Relaxed structures: amorphous SiO2/HfO2 with an oxide layer of 75% Ra and 25% Zr

Each slab has the added oxide between SiO2 below and HfO2 above. Learned potentials melted, quenched and relaxed it. DFT then relaxed only its middle, for up to 12 steps.

A slab (Hf24O106Ra6Si24Zr2), relaxed in r2SCAN:
162
Lattice="10.5 0 0 0 10.5 0 0 0 30" pbc="T T F"
O 3.835 1.949 5.287
O 5.42 7.312 5.286
O 7.179 9.641 5.448
O 4.566 9.791 5.37
O 4.214 4.76 5.534
O 2.009 0.063 5.721
O 2.869 7.014 5.825
O 0.617 8.298 5.778
O 9.753 10.49 5.779
Si 3.579 0.453 5.93
O 0.619 5.64 5.913
Si 5.799 8.831 5.852
Si 4.319 6.324 6.029
O 7.817 1.751 6.137
Si 3.627 3.347 6.133
Si 8.202 0.136 6.26
O 2.006 3.444 6.311
Si 0.658 9.84 6.275
O 9.778 3.491 6.421
Si 1.352 7.005 6.374
Si 0.667 4.243 6.744
Si 8.435 2.931 7.121
O 5.976 8.555 7.445
O 3.978 0.544 7.508
O 4.425 3.103 7.529
O 7.401 4.099 7.644
O 4.625 6.351 7.632
O 0.725 9.852 7.884
O 8.092 10.269 7.854
O 1.272 7.04 8.007
O 0.771 4.534 8.342
Si 4.677 1.736 8.367
O 8.822 2.155 8.488
Si 5.634 7.336 8.458
O 6.238 1.427 8.691
Si 7.788 0.97 8.902
O 6.863 6.361 8.908
Si 1.271 5.889 9.144
Si 7.251 4.751 9.2
Si 1.01 9.598 9.438
O 3.886 1.996 9.741
O 4.819 7.864 9.729
O 2.37 8.795 9.838
O 2.729 6.124 9.868
O 10.24 8.803 10.048
O 1.061 0.556 10.112
O 6.49 3.562 10.089
O 8.395 5.021 10.335
O 0.195 6.213 10.279
Si 3.33 7.588 10.346
O 7.758 1.049 10.53
Si 10.165 7.537 11.041
Si 7 2.386 11.193
Si 3.949 2.208 11.323
O 8.618 7.353 11.459
Si 1.216 0.952 11.67
O 5.502 1.892 11.816
Si 8.12 5.824 11.753
O 2.854 1.132 11.904
O 3.464 3.635 11.909
O 3.612 7.637 11.933
O 0.351 2.237 11.997
O 6.588 5.826 12.282
O 0.643 7.705 12.322
O 7.941 2.886 12.387
O 0.767 10.247 12.637
O 9.115 5.292 12.925
Zr 4.872 6.576 13.1
Zr 9.979 3.518 13.259
Si 2.959 3.831 13.497
Si 0.627 8.855 13.463
O 1.382 4.147 13.653
O 3.838 5.133 14.006
Ra 4.021 10.203 13.977
O 3.488 2.603 14.395
O 5.281 7.789 14.433
O 9.815 8.658 14.399
Ra 6.252 3.236 14.556
O 1.756 8.917 14.629
O 9.508 3.445 15.195
O 7.673 1.456 15.948
Ra 8.835 6.284 15.888
O 0.129 0.669 15.979
Hf 0.24 9.241 16.132
O 5.136 10.463 16.192
O 6.447 5.189 16.338
Hf 9.438 2.087 16.725
Ra 2.956 3.624 16.933
O 8.829 8.955 16.917
O 0.927 7.58 17.118
O 5.473 2.786 17.195
Hf 6.3 0.95 17.321
Ra 5.217 7.85 17.267
O 0.739 2.396 17.883
Hf 6.552 4.351 18.131
O 8.373 3.27 18.201
O 8.441 0.748 18.329
Si 8.971 9.691 18.371
O 7.789 6.045 18.476
O 0.128 9.806 18.525
O 6.149 9.915 18.651
O 2.636 6.224 18.978
Hf 1.339 7.763 19.029
O 2.53 9.533 18.977
O 3.098 2.158 19.188
O 5.177 5.405 19.157
Hf 1.302 0.991 19.274
O 8.4 8.802 19.55
O 6.14 2.741 19.761
O 10.354 6.721 19.847
Hf 8.274 2.309 20.115
O 10.219 1.789 20.214
Ra 0.783 4.235 20.221
Hf 8.454 6.352 20.245
O 4.913 8.092 20.315
Hf 3.969 6.15 20.516
Hf 6.647 9.448 20.533
Hf 4.404 2.348 20.682
Hf 3.472 9.509 20.729
O 8.343 4.318 20.828
O 4.928 0.392 20.86
O 2.295 0.682 21.107
O 7.632 0.669 21.091
O 3.371 4.237 21.099
O 2.467 7.703 21.072
O 7.322 7.599 21.231
O 6.192 9.458 22.75
O 0.945 2.455 22.758
O 6.19 2.471 22.757
O 0.949 5.958 22.759
O 6.194 5.961 22.757
O 0.942 9.464 22.752
O 8.724 5.959 22.946
O 3.469 9.463 22.945
O 3.469 2.465 22.956
O 8.719 2.464 22.951
O 3.472 5.962 22.952
O 8.716 9.46 22.956
Hf 2.354 0.712 23.238
Hf 7.606 0.713 23.238
Hf 2.356 4.213 23.244
Hf 7.603 4.213 23.241
Hf 2.356 7.713 23.236
Hf 7.605 7.708 23.238
Hf 4.94 2.464 24.342
Hf 10.19 2.46 24.34
Hf 4.941 5.963 24.342
Hf 10.189 5.958 24.339
Hf 4.94 9.462 24.333
Hf 10.192 9.459 24.337
O 0.983 0.708 24.712
O 6.232 0.714 24.705
O 0.983 4.208 24.714
O 6.234 4.215 24.716
O 0.983 7.715 24.706
O 6.234 7.713 24.709
O 3.793 0.711 24.764
O 9.043 0.713 24.765
O 3.792 4.216 24.773
O 9.042 4.213 24.768
O 3.793 7.716 24.763
O 9.043 7.705 24.765

A slab (Hf24O106Ra6Si24Zr2), relaxed in r2SCAN:
162
Lattice="10.5 0 0 0 10.5 0 0 0 30" pbc="T T F"
O 3.696 0.195 5.34
O 1.957 2.213 5.378
O 0.95 10.071 5.427
O 6.264 9.827 5.54
O 7.103 7.134 5.714
O 8.821 9.131 5.723
Si 2.177 0.62 5.8
O 6.562 4.452 5.808
O 9.173 5.46 5.804
O 1.336 4.87 5.894
O 0.394 7.495 6.055
Si 5.102 0.3 6.197
Si 2.313 3.588 6.244
O 3.919 3.954 6.153
Si 7.304 8.705 6.168
Si 10.387 9.056 6.211
O 5.554 1.892 6.316
Si 7.601 5.665 6.251
Si 0.138 5.901 6.405
Si 5.445 3.518 6.611
O 2.238 0.575 7.409
O 4.855 10.169 7.681
O 2.057 3.175 7.792
O 6.982 8.707 7.782
O 10.259 9.547 7.754
O 7.612 5.646 7.873
O 0.058 5.784 8.019
O 5.776 3.847 8.201
Si 1.889 1.726 8.476
Si 5.565 8.991 8.547
O 4.657 7.613 8.586
O 0.335 1.472 8.873
Si 6.919 4.729 9.005
Si 10.296 10.442 9.082
O 8.656 10.46 9.344
Si 0.305 5.896 9.591
O 2.85 1.536 9.717
O 6.159 5.829 9.935
O 6.191 9.659 9.922
Si 4.853 6.752 10.017
O 1.354 7.093 10.006
O 7.49 3.645 10.067
O 3.616 5.751 10.267
O 9.354 5.842 10.26
Si 7.769 9.522 10.337
O 5.405 1.871 10.38
O 0.404 9.814 10.431
O 1.186 4.805 10.544
O 7.917 7.912 10.451
Si 3.94 1.344 10.878
Si 2.215 6.06 10.987
Si 6.522 2.798 11.121
O 4.872 7.745 11.297
O 3.988 10.289 11.298
Si 8.733 6.854 11.414
Si 10.119 9.378 11.803
O 8.543 9.967 11.772
O 10.003 7.772 11.912
O 7.574 1.961 11.98
O 3.426 2.295 12.089
O 5.635 3.768 12.125
Si 4.65 9.112 12.209
Ra 9.862 3.431 12.388
O 8.122 5.935 12.53
O 2.342 6.42 12.549
O 6.025 9.485 12.948
O 0.473 9.955 13.02
Si 4.566 2.905 13.104
O 3.468 8.703 13.262
Zr 7.277 0.605 13.584
O 5.444 1.631 13.591
Si 2.601 7.462 13.863
O 9.088 1.394 14.111
Ra 5.929 5.816 14.127
O 3.967 3.775 14.272
O 1.121 7.848 14.41
Si 0.124 9.153 14.441
O 9.064 8.855 14.493
O 0.775 3.075 14.61
O 3.407 6.769 15.052
O 6.933 0.75 15.573
Hf 10.459 1.655 15.562
O 0.613 10.151 15.625
Ra 4.151 1.283 16.017
O 6.219 3.749 16.213
Ra 2.1 4.684 16.192
O 5.667 6.435 16.633
O 3.124 9.297 16.697
O 9.215 2.493 16.879
Ra 8.036 8.966 16.868
Hf 7.276 2.262 16.963
O 1.408 1.528 17.167
Hf 4.261 7.774 17.391
O 3.905 3.29 17.805
Zr 1.646 10.169 17.813
Hf 5.449 4.804 17.859
O 3.645 5.987 18.102
O 6.712 0.796 18.19
O 10.137 9.851 18.203
O 5.913 8.386 18.319
O 6.771 3.371 18.692
O 10.22 7.188 18.78
O 3.355 0.625 18.919
O 3.254 8.219 19.211
O 6.682 5.863 19.308
Ra 10.234 2.137 19.461
O 1.596 4.786 19.645
Hf 3.496 2.744 19.735
Hf 10.037 8.804 19.937
O 8.063 9.545 19.968
O 1.313 9.825 20.027
O 4.535 4.485 20.095
Hf 3.193 6.189 20.104
Hf 6.632 7.811 20.082
Hf 6.698 0.597 20.158
O 8.943 4.468 20.215
Hf 10.423 5.789 20.202
Hf 7.036 4.162 20.475
Hf 3.366 9.882 20.452
O 5.361 9.611 20.586
O 5.078 1.899 20.709
O 1.899 2.129 20.749
O 8.007 2.056 20.756
O 1.421 7.136 20.824
O 4.926 7.074 20.841
O 8.66 7.243 20.788
O 3.263 0.547 22.378
O 6.768 0.547 22.378
O 10.266 0.546 22.379
O 3.271 5.798 22.378
O 6.772 5.797 22.375
O 10.268 5.796 22.377
O 3.272 3.074 22.578
O 6.773 3.075 22.575
O 10.271 3.075 22.577
O 3.271 8.326 22.573
O 6.769 8.325 22.57
O 10.271 8.324 22.573
Hf 1.52 1.963 22.864
Hf 5.023 1.964 22.863
Hf 8.521 1.962 22.864
Hf 1.521 7.213 22.86
Hf 5.02 7.213 22.858
Hf 8.52 7.213 22.858
Hf 3.272 4.548 23.965
Hf 10.271 4.548 23.965
Hf 6.773 4.552 23.963
Hf 3.269 9.8 23.963
Hf 6.769 9.797 23.962
Hf 10.269 9.799 23.963
O 1.518 0.594 24.337
O 5.017 0.595 24.335
O 8.519 0.595 24.339
O 1.521 5.844 24.333
O 5.023 5.845 24.332
O 8.52 5.848 24.336
O 1.52 3.402 24.392
O 5.024 3.405 24.389
O 8.521 3.406 24.389
O 1.519 8.653 24.385
O 5.02 8.653 24.386
O 8.518 8.654 24.382

A slab (Hf24O106Ra6Si24Zr2), relaxed in r2SCAN:
162
Lattice="10.5 0 0 0 10.5 0 0 0 30" pbc="T T F"
O 8.274 3.358 5.336
O 6.327 1.685 5.417
O 5.627 4.313 5.652
O 10.084 5.055 5.745
O 4.597 10.316 5.777
O 1.891 0.118 5.876
Si 6.782 3.162 5.908
O 0.167 2.249 6.051
Si 9.652 3.538 6.192
O 1.067 7.062 6.198
O 9.02 7.674 6.218
O 9.786 10.264 6.177
Si 5.993 0.391 6.345
O 7.184 9.766 6.28
O 3.271 8.268 6.417
O 3.303 5.57 6.493
Si 3.222 9.884 6.498
Si 0.534 0.724 6.58
Si 10.114 6.482 6.556
Si 8.67 9.215 6.708
Si 4.653 4.762 6.917
Si 2.508 6.942 6.91
O 6.888 3.154 7.536
O 4.352 3.371 7.754
O 9.363 3.619 7.775
O 5.704 0.952 7.869
O 5.41 5.811 7.883
O 3.261 10.345 8.05
O 9.987 6.098 8.148
O 0.81 0.624 8.209
Si 5.638 2.513 8.342
O 8.748 9.251 8.33
O 2.224 7.022 8.502
Si 9.175 4.836 8.814
O 6.569 7.898 8.827
Si 2.168 0.381 9.099
O 7.698 5.417 9.078
Si 6.348 6.304 9.083
O 2.634 1.937 9.536
Si 7.853 8.684 9.554
O 3.078 4.796 9.739
O 5.163 2.768 9.889
Si 3.529 3.216 10.012
Si 2.49 6.354 9.96
O 9.695 4.187 10.182
O 2.037 9.854 10.286
O 5.687 5.954 10.547
O 7.57 9.956 10.488
O 8.536 7.592 10.566
O 3.36 7.495 10.737
O 1.126 6.263 10.845
O 7.858 1.95 11.06
Si 2.969 9.013 11.337
Si 8.249 0.446 11.594
O 3.418 3.163 11.65
O 9.916 0.451 11.668
Zr 8.744 3.547 11.792
O 4.287 9.748 11.838
Si 6.075 5.607 12.088
O 6.923 4.254 12.241
Si 8.545 7.212 12.158
Si 0.602 5.784 12.297
O 9.419 5.769 12.266
O 1.045 4.217 12.411
O 7.008 6.847 12.628
O 1.981 8.812 12.588
Si 2.25 3.217 12.754
Ra 5.313 1.411 12.948
O 1.597 1.749 12.909
O 7.584 0.228 13.024
Si 0.043 1.154 13.013
O 4.761 5.511 13.083
O 9.237 8.265 13.091
O 9.629 2.492 13.262
O 1.035 6.522 13.622
Zr 0.618 8.524 14.043
O 3.101 3.628 14.101
Ra 4.365 8.207 14.147
O 0.071 0.132 14.239
Si 4.318 4.711 14.493
O 5.62 3.926 15.026
O 2.084 8.788 15.341
O 3.73 5.789 15.527
O 5.338 10.375 15.472
Ra 8.181 0.012 15.677
O 10.11 8.343 15.933
Ra 0.963 2.62 16.248
O 8.498 2.846 16.234
Hf 7.175 4.184 16.38
O 2.508 0.573 16.608
O 8.196 5.884 16.579
Hf 1.162 9.549 17.037
Hf 4.22 10.278 17.048
O 3.9 8.303 17.307
O 10.255 0.364 17.368
Hf 9.643 7.01 17.414
Hf 3.069 6.275 17.47
O 1.896 4.674 17.688
O 1.235 7.557 17.902
O 6.477 3.629 18.091
O 4.744 5.674 18.349
O 8.769 8.442 18.365
O 5.201 0.437 18.62
O 1.882 2.309 18.98
O 2.031 9.786 18.977
Ra 9.012 2.557 19.124
O 9.794 5.793 19.064
Ra 5.849 8.026 19.147
O 2.566 6.169 19.629
Hf 5.614 4.414 19.73
Hf 1.988 4.192 19.765
O 7.492 0.232 19.96
Hf 1.981 7.973 19.986
O 7.094 5.672 20.15
Hf 9.095 9.649 20.054
Hf 1.935 0.847 20.254
O 10.443 0.56 20.388
Hf 5.685 1.027 20.499
O 3.838 3.714 20.501
O 6.732 2.839 20.575
Hf 8.829 6.321 20.649
O 0.34 3.625 20.715
O 0.058 8.123 20.684
O 3.72 8.473 20.708
O 7.784 8.154 20.751
O 3.783 1.019 20.902
O 2.015 4.691 22.291
O 5.516 4.695 22.292
O 9.008 4.695 22.293
O 2.015 9.94 22.286
O 5.516 9.943 22.288
O 9.006 9.944 22.287
O 2.018 2.164 22.481
O 5.52 2.167 22.487
O 9.018 2.168 22.485
O 2.017 7.414 22.483
O 5.518 7.416 22.488
O 9.016 7.417 22.485
Hf 0.268 3.28 22.773
Hf 3.768 3.28 22.773
Hf 7.267 3.284 22.776
Hf 0.268 8.528 22.769
Hf 3.769 8.529 22.77
Hf 7.267 8.534 22.773
Hf 2.018 0.692 23.869
Hf 5.519 0.694 23.873
Hf 9.017 0.695 23.871
Hf 2.018 5.943 23.873
Hf 5.519 5.944 23.877
Hf 9.016 5.945 23.876
O 0.266 4.649 24.244
O 3.768 4.649 24.246
O 0.265 9.899 24.239
O 3.767 9.898 24.241
O 7.266 9.9 24.249
O 0.269 1.84 24.298
O 3.767 1.839 24.299
O 7.269 1.841 24.299
O 7.265 4.651 24.255
O 0.268 7.091 24.299
O 3.767 7.091 24.3
O 7.269 7.093 24.302

A slab (Hf24O106Ra6Si24Zr2), relaxed in r2SCAN:
162
Lattice="10.5 0 0 0 10.5 0 0 0 30" pbc="T T F"
O 10.432 10.447 5.085
O 2.629 0.649 5.186
O 0.204 5.222 5.183
O 7.85 9.579 5.208
O 2.8 4.302 5.303
O 0.784 2.546 5.364
O 5.471 4.987 5.415
O 8.093 5.905 5.374
O 9.876 7.841 5.537
O 6.049 7.687 5.568
O 5.212 10.276 5.582
Si 1.084 0.961 5.667
Si 1.238 4.073 5.764
Si 9.383 9.387 5.778
O 4.524 2.376 5.899
Si 6.55 6.152 5.881
Si 9.622 6.257 5.884
Si 4.257 4.004 5.998
Si 6.425 9.243 5.966
Si 4.026 0.804 6.055
O 1.032 0.646 7.255
O 1.184 4.244 7.376
O 9.28 9.691 7.383
O 6.723 6.075 7.476
O 9.85 6.064 7.502
O 3.598 0.367 7.588
O 4.113 4.438 7.556
O 6.734 9.429 7.568
Si 8.024 10.09 8.332
Si 2.177 0.593 8.377
O 7.815 1.216 8.422
Si 0.467 5.274 8.396
O 5.628 2.714 8.702
O 2.061 2.131 8.923
Si 4.678 3.911 9.002
Si 6.41 6.293 9.008
O 1.487 6.151 9.351
Si 6.944 2.116 9.498
O 10.015 4.567 9.523
O 5.513 7.553 9.497
O 5.554 5.081 9.621
O 7.893 6.156 9.636
O 2.003 10.152 9.713
O 8.186 9.461 9.782
O 7.822 3.432 9.938
Si 8.579 4.796 10.203
O 3.836 3.307 10.264
Si 2.308 2.798 10.367
O 6.607 1.318 10.793
O 1.636 4.138 10.898
Si 2.016 5.74 10.882
O 3.586 6.188 10.967
Si 4.879 7.251 10.998
Si 1.38 0.048 11.196
Si 8.916 9.324 11.193
O 10.313 10.158 11.153
O 1.805 1.632 11.39
O 8.998 7.72 11.424
O 8.515 5.207 11.838
O 6.264 6.595 11.75
O 4.468 8.481 11.863
Si 7.878 6.731 12.09
O 1.248 6.174 12.235
Ra 4.965 0.401 12.369
O 8.009 9.836 12.434
O 1.989 9.961 12.587
O 7.751 7.398 13.608
Ra 9.373 3.265 13.839
Si 1.234 5.738 13.862
Si 7.647 9.08 13.854
Si 1.799 0.171 14.084
O 1.751 4.136 14.117
O 0.506 1.159 14.185
Ra 4.81 6.812 14.326
O 6.193 9.532 14.293
O 3.127 1.096 14.371
O 10.242 5.722 14.46
O 2.286 6.664 14.613
O 8.77 9.449 14.939
Zr 2.941 2.932 15.239
O 4.648 3.703 15.158
O 1.469 9.642 15.276
Zr 10.181 0.039 15.917
O 9.042 1.733 16.055
O 7.145 3.796 16.222
Ra 8.526 6.694 16.448
O 6.036 7.601 16.418
Ra 6.366 10.248 17.01
O 4.286 5.701 17.128
Ra 1.727 6.752 17.125
O 3.266 2.76 17.246
Hf 5.326 3.978 17.202
O 9.797 9.133 17.332
Hf 8.362 2.91 17.537
O 9.763 4.36 17.675
O 0.785 1.049 17.811
O 6.698 5.331 18.236
Hf 5.394 7.096 18.189
O 6.222 2.358 18.335
O 4.479 8.928 18.322
O 8.72 1.095 18.631
O 7.207 8.198 18.642
O 1.797 4.382 18.735
O 1.572 8.789 18.653
Hf 2.017 2.279 18.916
Hf 10.461 10.082 18.959
O 3.472 0.738 19.364
O 4.892 4.18 19.484
Hf 10.269 4.68 19.639
O 3.619 6.914 19.585
O 8.458 3.428 19.717
Hf 3.143 9.102 19.747
O 8.811 6.162 19.833
Hf 4.859 2.053 20.133
Hf 6.854 4.62 20.12
Hf 2.991 5.135 20.244
O 1.033 6.183 20.349
Hf 8.044 7.907 20.305
O 8.875 9.795 20.334
O 0.522 2.906 20.352
O 6.269 0.249 20.484
Hf 8.041 1.307 20.452
O 3.088 3.002 20.572
O 1.135 10.252 20.563
O 6.39 6.662 20.662
O 6.522 2.752 21.126
O 4.304 8.775 21.704
O 9.568 1.347 21.984
O 9.853 4.816 22.026
O 4.406 5.237 21.95
O 9.696 8.092 22.031
O 1.797 8.378 22.122
O 4.609 1.412 22.179
O 1.875 4.916 22.181
O 1.815 1.26 22.267
Hf 0.974 3.124 22.409
Hf 0.768 6.578 22.427
Hf 5.801 10.073 22.415
O 7.069 4.617 22.471
Hf 0.686 10.074 22.491
Hf 6.01 6.443 22.598
O 7.045 8.468 22.642
O 7.12 0.984 23.067
Hf 3.284 8.351 23.536
Hf 5.922 2.921 23.557
Hf 8.648 4.802 23.655
Hf 3.404 5.052 23.69
Hf 8.707 8.143 23.692
Hf 3.336 1.165 23.788
Hf 8.881 1.465 23.788
O 2.561 3.129 23.859
O 10.145 3.128 23.934
O 9.954 6.554 23.997
O 2.141 6.669 24.025
O 4.633 6.881 23.972
O 4.58 9.888 23.984
O 7.514 6.494 24.115
O 2.03 10.011 24.098
O 9.553 10.039 24.14
O 7.732 3.074 24.497
O 5.093 4.407 24.476
O 4.862 1.855 24.796

A slab (Hf24O106Ra6Si24Zr2), relaxed in r2SCAN:
162
Lattice="10.5 0 0 0 10.5 0 0 0 30" pbc="T T F"
O 8.019 7.15 5.223
O 6.321 9.27 5.329
O 5.318 6.712 5.475
O 4.869 4.063 5.616
O 8.17 0.663 5.679
Si 6.573 7.713 5.801
O 5.598 1.404 5.851
O 0.346 6.641 5.871
O 3.066 2.214 6.029
Si 6.651 0.181 6.115
O 2.818 5.676 6.122
Si 4.449 5.534 6.216
O 0.367 1.914 6.267
Si 4.62 2.615 6.348
Si 9.285 6.987 6.262
O 8.524 3.012 6.448
Si 9.27 1.555 6.544
O 1.88 10.378 6.594
Si 1.857 1.486 6.826
Si 1.638 6.504 6.872
O 9.398 8.479 6.914
O 8.886 5.684 7.144
O 2.342 7.92 7.192
O 6.735 7.722 7.421
Si 8.494 4.187 7.561
O 6.513 10.289 7.714
O 4.791 5.529 7.811
Si 1.972 9.331 7.827
O 9.37 0.597 7.867
O 4.869 2.918 7.95
Si 9.541 9.507 8.17
O 7.057 4.287 8.261
O 1.124 5.967 8.339
O 2.27 1.735 8.414
Si 6.81 8.898 8.531
O 9.59 3.572 8.588
Si 5.484 4.293 8.605
O 0.569 9.319 8.664
O 3.149 9.835 8.819
O 8.326 9.027 9.149
Si 2.925 0.763 9.548
O 5.701 8.838 9.668
Si 1.421 5.727 9.912
O 4.418 0.877 10.188
O 5.325 4.469 10.172
Si 9.661 3.854 10.255
O 2.401 4.509 10.417
O 10.451 5.288 10.471
O 2.008 7.129 10.528
O 1.837 0.647 10.734
O 0.016 2.571 10.72
Si 5.093 9.944 10.691
O 8.389 3.933 11.264
O 3.841 9.131 11.371
O 4.399 6.6 11.543
Si 0.936 1.647 11.63
Si 5.132 5.151 11.613
Si 3.16 7.657 11.598
O 6.254 10.406 11.672
Si 2.521 4.123 12.041
O 2.064 2.587 12.358
O 4.106 4.189 12.443
O 6.5 5.341 12.419
O 0.178 0.783 12.728
Si 7.952 4.583 12.761
O 1.67 5.151 12.876
O 10.068 8.663 12.859
O 2.439 7.816 13.013
O 9.025 5.729 13.145
Zr 0.399 6.776 13.159
Si 6.604 10.312 13.281
Si 9.833 10.114 13.546
O 8.221 10.43 13.455
Ra 3.311 0.077 13.832
O 5.909 1.145 13.934
O 5.935 8.992 13.863
O 7.6 3.561 13.974
Ra 4.274 6.652 14.83
O 0.481 6.922 14.957
O 10.276 10.155 15.081
Ra 8.264 7.743 15.192
Zr 6.51 2.422 15.432
O 5.106 3.715 16.042
O 3.514 9.175 15.961
O 6.078 7.927 16.57
O 5.705 0.733 16.683
Ra 1.081 8.659 16.829
O 7.672 2.31 17.02
O 3.109 5.744 16.98
Hf 4.967 9.359 17.199
O 9.532 7.088 17.543
Hf 3.837 4.078 17.554
O 2.562 2.567 17.901
Ra 10.156 1.907 18.043
Hf 6.664 1.332 18.576
Ra 6.866 6.538 18.696
O 4.336 8.111 18.789
O 7.894 10.273 18.843
O 1.702 0.13 19.055
O 4.881 0.085 19.063
O 5.041 2.698 19.146
O 8.892 4.838 19.083
O 4.52 5.22 19.14
O 1.503 5.267 19.245
Hf 10.162 6.439 19.246
Hf 3.276 1.376 19.42
O 1.282 7.853 19.431
Hf 3.048 6.731 19.603
O 7.759 2.38 19.842
O 9.084 7.747 20.226
O 10.419 2.817 20.487
O 6.521 8.154 20.667
Hf 8.214 9.448 20.701
Hf 1.48 9.453 20.715
O 3.031 2.838 20.778
Hf 8.592 3.872 20.756
Hf 4.816 4.042 20.765
Hf 4.931 9.249 20.756
Hf 1.358 4.064 20.854
O 6.655 4.827 21.11
O 3.191 8.094 21.082
O 3.157 0.167 21.195
O 10.151 10.256 21.163
O 6.519 0.131 21.278
O 10.226 5.334 21.295
O 3.232 5.379 21.263
O 1.399 4.136 22.9
O 4.894 4.138 22.902
O 8.403 4.14 22.902
O 1.394 9.387 22.895
O 4.904 9.388 22.896
O 8.398 9.39 22.895
O 1.402 1.415 23.083
O 4.897 1.416 23.088
O 8.4 1.415 23.088
O 1.399 6.662 23.093
O 4.899 6.664 23.09
O 8.397 6.664 23.091
Hf 3.148 0.298 23.374
Hf 6.648 0.299 23.376
Hf 10.15 0.296 23.375
Hf 3.148 5.545 23.385
Hf 6.647 5.548 23.382
Hf 10.148 5.545 23.385
Hf 1.401 2.88 24.481
Hf 4.898 2.881 24.483
Hf 8.402 2.881 24.481
Hf 1.399 8.131 24.479
Hf 4.899 8.133 24.479
Hf 8.398 8.135 24.48
O 3.146 9.422 24.842
O 10.148 9.425 24.85
O 3.148 1.728 24.908
O 6.648 1.734 24.904
O 10.152 1.731 24.901
O 3.144 4.171 24.859
O 6.649 4.174 24.853
O 10.153 4.174 24.859
O 3.151 6.982 24.911
O 6.647 6.985 24.908
O 10.147 6.984 24.908
O 6.651 9.427 24.851

A slab (Hf24O106Ra6Si24Zr2), relaxed in r2SCAN:
162
Lattice="10.5 0 0 0 10.5 0 0 0 30" pbc="T T F"
O 5.676 0.878 5.199
O 5.989 3.707 5.331
O 4.788 8.552 5.415
O 7.83 5.786 5.607
O 5.156 6.067 5.962
Si 5.198 10.013 6.018
Si 5.959 2.256 6.082
Si 6.423 5.077 6.108
O -0.001 6.681 6.054
O 2.629 6.923 6.094
Si 4.192 7.309 6.321
O 2.158 2.069 6.476
O 1.403 4.589 6.471
Si 8.938 6.659 6.462
O 8.448 8.192 6.455
O 8.978 0.225 6.69
O 7.445 2.252 6.705
O 3.774 10.405 6.688
Si 1.363 6.176 6.794
O 10.113 2.678 6.997
O 6.44 9.789 7.04
O 4.737 2.256 7.182
Si 1.163 3.161 7.157
Si 8.029 9.513 7.247
Si 3.377 1.341 7.271
Si 8.837 1.728 7.302
O 6.666 4.734 7.702
O 4.245 7.67 7.919
O 8.926 6.031 7.972
O 1.363 6.406 8.422
O 6.693 7.176 8.543
O 1.645 3.34 8.713
Si 7.486 5.762 8.656
O 2.813 1.052 8.769
O 8.643 1.626 8.91
O 8.263 9.516 8.858
Si 5.213 7.354 9.159
Si 8.186 0.319 9.802
Si 2.364 2.269 9.77
Si 1.031 6.573 9.991
O 5.203 8.765 9.982
O 7.744 5.223 10.089
O 4.795 6.207 10.195
O 0.321 8.036 10.234
O 6.691 0.459 10.404
O 3.659 2.881 10.539
O 0.148 5.312 10.549
O 1.357 1.743 10.935
O 2.337 6.572 10.944
O 9.267 10.29 10.902
Si 5.635 9.863 11.07
O 6.14 3.532 11.194
Si 9.786 8.783 11.232
Si 7.432 4.415 11.414
Si 3.837 6.323 11.537
O 8.614 7.676 11.482
O 4.377 0.101 11.767
Si 4.609 3.398 11.759
O 8.847 3.694 11.76
Si 10.206 4.598 11.937
O 4 4.839 12.198
O 6.446 9.18 12.291
Si 1.126 2.036 12.535
O 7.258 5.598 12.547
O 0.805 3.643 12.611
O 4.123 7.329 12.72
O 10.454 9.052 12.706
Si 8.458 6.712 12.777
O 9.847 5.84 12.965
O 10.395 1.171 13.134
O 4.816 2.603 13.127
O 2.33 1.645 13.498
Zr 4.136 0.774 13.632
Si 10.13 10.234 13.839
O 8.09 7.532 14.083
Zr 6.976 9.351 14.145
Ra 2.02 7.691 14.298
O 8.606 10.419 14.389
O 5.809 0.343 14.841
Ra 5.529 5.859 14.798
O 3.416 9.85 14.932
O 0.407 9.648 15.094
O 6.303 8.522 15.862
O 6.003 3.576 16.103
O 3.244 4.745 16.262
O 7.633 5.662 16.488
Hf 4.758 9.609 16.521
Ra 9.005 7.742 16.698
O 3.749 7.814 16.716
Ra 1.598 0.68 16.777
O 4.147 1.383 16.793
Ra 7.799 1.685 16.765
O 10.294 2.506 17.051
Hf 4.45 3.307 17.119
O 1.099 7.25 17.521
Hf 2.949 6.2 17.623
Hf 6.983 5 18.104
O 4.937 5.543 18.126
O 5.541 9.891 18.414
O 5.869 3.197 18.658
O 1.728 4.454 18.672
Hf 0.027 2.962 18.884
O 8.823 4.193 18.873
O 9.594 9.051 18.931
O 2.177 9.644 18.982
Hf 0.891 8.137 19.316
O 9.279 1.393 19.395
O 7.669 6.436 19.36
O 1.511 1.777 19.541
O 2.689 6.797 19.657
Hf 5.57 10.407 20.341
O 4.149 1.434 20.413
O 0.14 6.551 20.39
Hf 9.043 10.3 20.427
Hf 2.339 0.346 20.54
Hf 1.927 5.126 20.506
Hf 8.954 5.373 20.523
Ra 5.27 6.97 20.468
O 6.808 1.436 20.561
Hf 5.568 2.958 20.593
O 0.164 4.069 20.979
O 3.782 4.238 21.013
O 7.257 9.331 20.991
O 0.424 9.653 21.044
O 7.159 4.266 21.074
O 3.9 9.403 21.085
O 2.025 0.226 22.694
O 5.525 0.23 22.695
O 9.018 0.231 22.696
O 2.026 5.476 22.694
O 5.524 5.479 22.693
O 9.017 5.48 22.694
O 2.03 2.95 22.886
O 5.53 2.953 22.891
O 9.029 2.954 22.891
O 2.03 8.201 22.887
O 5.53 8.203 22.892
O 9.028 8.205 22.891
Hf 0.279 4.067 23.178
Hf 3.779 4.068 23.178
Hf 7.278 4.07 23.181
Hf 0.28 9.317 23.178
Hf 3.781 9.317 23.179
Hf 7.278 9.32 23.183
Hf 2.03 1.481 24.278
Hf 5.529 1.482 24.281
Hf 9.028 1.484 24.28
Hf 2.03 6.73 24.276
Hf 5.53 6.73 24.28
Hf 9.028 6.733 24.279
O 0.276 0.188 24.648
O 0.276 5.438 24.646
O 3.779 5.436 24.649
O 3.78 0.187 24.651
O 7.275 0.191 24.655
O 0.282 2.629 24.704
O 3.777 2.629 24.705
O 7.28 2.632 24.706
O 7.274 5.44 24.653
O 0.282 7.878 24.704
O 3.779 7.878 24.705
O 7.281 7.881 24.707
